Relaxed structures: I41/amd MoB(001) on Fm-3m Au(110)

6 cells of MoB(001) on 5 of Au(110), with [2-10] along [1-11]; the film is strained by +4.3% and −1.6% in the plane and −0.8% along its normal. The learned potential PET-MAD placed the film on the substrate, for up to three pairs of terminations. DFT then relaxed up to 6 Å on each side of the interface, with the rest of the substrate held and the rest of the film rigid, and the same atoms of each slab alone.

The interface (40 Au, 36 B and 36 Mo atoms), relaxed in r2SCAN+rVV10:
112
Lattice="-5.8147 4.1116 0 -2.9074 -8.2232 0 0 0 38.4" pbc="T T F"
Au -4.355 -6.171 7.673
Au -7.262 -2.059 7.673
Au -4.355 -2.059 7.673
Au -1.447 -2.059 7.673
Au -4.355 2.052 7.673
Au -5.81 -4.115 8.932
Au -2.903 -4.115 8.932
Au -5.81 -0.004 8.932
Au -2.903 -0.004 8.932
Au -5.81 4.108 8.932
Au -4.357 -6.169 10.516
Au -7.264 -2.057 10.516
Au -4.357 -2.057 10.516
Au -1.45 -2.057 10.516
Au -4.357 2.054 10.516
Au -8.72 -4.111 11.93
Au -5.813 -4.111 11.93
Au -2.906 -4.111 11.93
Au -5.813 0.001 11.93
Au -2.906 0.001 11.93
Au -4.413 -6.181 13.419
Au -7.29 -2.055 13.413
Au -4.334 -2.039 13.392
Au -1.455 -2.035 13.372
Au -4.375 2.022 13.379
Au -2.963 -8.15 14.839
Au -5.886 -4.1 14.804
Au -2.949 -4.149 14.816
Au -5.794 -0.06 14.824
Au -2.927 -0.01 15.003
Au -1.413 -2.168 16.169
Au -4.377 2.151 16.216
Au -4.54 -2.197 16.287
Au -4.477 -6.101 16.386
Au -7.322 -1.973 16.436
Au -2.996 -4.061 17.713
Au -0.177 0.105 17.668
Au -5.639 0.209 17.699
Au -6.048 -4.179 17.859
Au -2.911 -0.694 17.873
B -1.169 -0.092 19.59
B -5.512 1.275 19.647
B -5.496 -5.569 19.653
B -6.927 -2.843 19.659
B -4.057 -1.457 19.654
B -2.561 -4.23 19.766
Mo -3.305 -6.274 20.104
Mo -1.851 -2.17 20.15
Mo -4.779 3.322 20.138
Mo -4.713 -3.507 20.164
Mo -6.223 -0.822 20.173
Mo -3.344 0.649 20.186
Mo -1.128 -0.095 21.918
Mo -5.501 -5.569 21.963
Mo -2.587 -4.206 21.982
Mo -6.94 -2.848 21.964
Mo -4.032 -1.468 21.963
Mo -5.494 1.277 21.956
B -3.313 -6.263 22.617
B -4.762 -3.52 22.637
B -1.852 -2.154 22.633
B -6.221 -0.788 22.642
B -3.31 0.596 22.637
B -4.771 3.33 22.627
B -4.039 -4.896 23.677
B -8.408 -3.521 23.657
B -5.492 -2.152 23.678
B -2.575 -0.78 23.662
B -6.944 0.588 23.68
B -4.042 1.963 23.674
Mo -6.224 -4.209 24.367
Mo -3.313 -2.833 24.368
Mo -7.671 -1.473 24.369
Mo -4.761 -0.095 24.363
Mo -1.858 1.27 24.359
Mo -6.219 2.653 24.362
Mo -4.038 -4.892 26.136
Mo -8.399 -3.522 26.136
Mo -5.492 -2.151 26.136
Mo -2.584 -0.781 26.136
Mo -6.945 0.59 26.136
Mo -4.038 1.96 26.136
B -6.219 -4.208 26.823
B -3.312 -2.838 26.823
B -7.673 -1.467 26.823
B -4.765 -0.097 26.823
B -1.858 1.274 26.823
B -6.219 2.644 26.823
B -3.312 -6.265 27.904
B -4.765 -3.524 27.904
B -1.858 -2.153 27.904
B -6.219 -0.783 27.904
B -3.312 0.588 27.904
B -4.765 3.329 27.904
Mo -5.491 -5.579 28.522
Mo -2.584 -4.209 28.522
Mo -6.945 -2.838 28.522
Mo -4.038 -1.468 28.522
Mo -1.13 -0.097 28.522
Mo -5.491 1.273 28.522
Mo -3.308 -6.261 30.415
Mo -4.762 -3.52 30.415
Mo -1.855 -2.149 30.415
Mo -6.216 -0.779 30.415
Mo -3.308 0.592 30.415
Mo -4.762 3.333 30.415
B -5.489 -5.576 30.738
B -2.582 -4.205 30.738
B -6.943 -2.835 30.738
B -4.036 -1.464 30.738
B -1.128 -0.093 30.738
B -5.489 1.277 30.738

The strained slab of I41/amd MoB(001) alone (36 B and 36 Mo atoms), relaxed in r2SCAN+rVV10:
72
Lattice="-5.8147 4.1116 0 -2.9074 -8.2232 0 0 0 24" pbc="T T F"
B -5.518 -5.59 6.466
B -2.611 -4.219 6.466
B -6.972 -2.849 6.466
B -4.065 -1.478 6.466
B -1.157 -0.108 6.466
B -5.518 1.263 6.466
Mo -3.338 -6.275 6.867
Mo -4.791 -3.534 6.867
Mo -1.884 -2.163 6.867
Mo -6.245 -0.793 6.867
Mo -3.338 0.578 6.867
Mo -4.791 3.319 6.867
Mo -5.518 -5.59 8.713
Mo -2.611 -4.22 8.713
Mo -6.972 -2.849 8.713
Mo -4.064 -1.479 8.713
Mo -1.157 -0.108 8.713
Mo -5.518 1.263 8.713
B -3.338 -6.275 9.361
B -4.791 -3.534 9.361
B -1.884 -2.164 9.361
B -6.245 -0.793 9.361
B -3.338 0.578 9.361
B -4.791 3.319 9.361
B -4.065 -4.905 10.417
B -8.426 -3.534 10.417
B -5.518 -2.164 10.417
B -2.611 -0.793 10.417
B -6.972 0.577 10.417
B -4.065 1.948 10.417
Mo -6.245 -4.22 11.105
Mo -3.337 -2.849 11.105
Mo -7.699 -1.478 11.105
Mo -4.791 -0.108 11.105
Mo -1.884 1.263 11.105
Mo -6.245 2.633 11.105
Mo -4.065 -4.905 12.877
Mo -8.426 -3.534 12.877
Mo -5.518 -2.164 12.877
Mo -2.611 -0.793 12.877
Mo -6.972 0.578 12.877
Mo -4.065 1.948 12.877
B -6.245 -4.221 13.564
B -3.338 -2.85 13.564
B -7.699 -1.48 13.564
B -4.792 -0.109 13.564
B -1.884 1.261 13.564
B -6.245 2.632 13.564
B -3.338 -6.277 14.645
B -4.792 -3.536 14.645
B -1.884 -2.165 14.645
B -6.245 -0.795 14.645
B -3.338 0.576 14.645
B -4.792 3.317 14.645
Mo -5.518 -5.592 15.263
Mo -2.61 -4.221 15.263
Mo -6.971 -2.851 15.263
Mo -4.064 -1.48 15.263
Mo -1.157 -0.11 15.263
Mo -5.518 1.261 15.263
Mo -3.335 -6.273 17.156
Mo -4.789 -3.532 17.156
Mo -1.881 -2.162 17.156
Mo -6.242 -0.791 17.156
Mo -3.335 0.579 17.156
Mo -4.789 3.32 17.156
B -5.516 -5.588 17.479
B -2.609 -4.217 17.479
B -6.97 -2.847 17.479
B -4.062 -1.476 17.479
B -1.155 -0.106 17.479
B -5.516 1.265 17.479
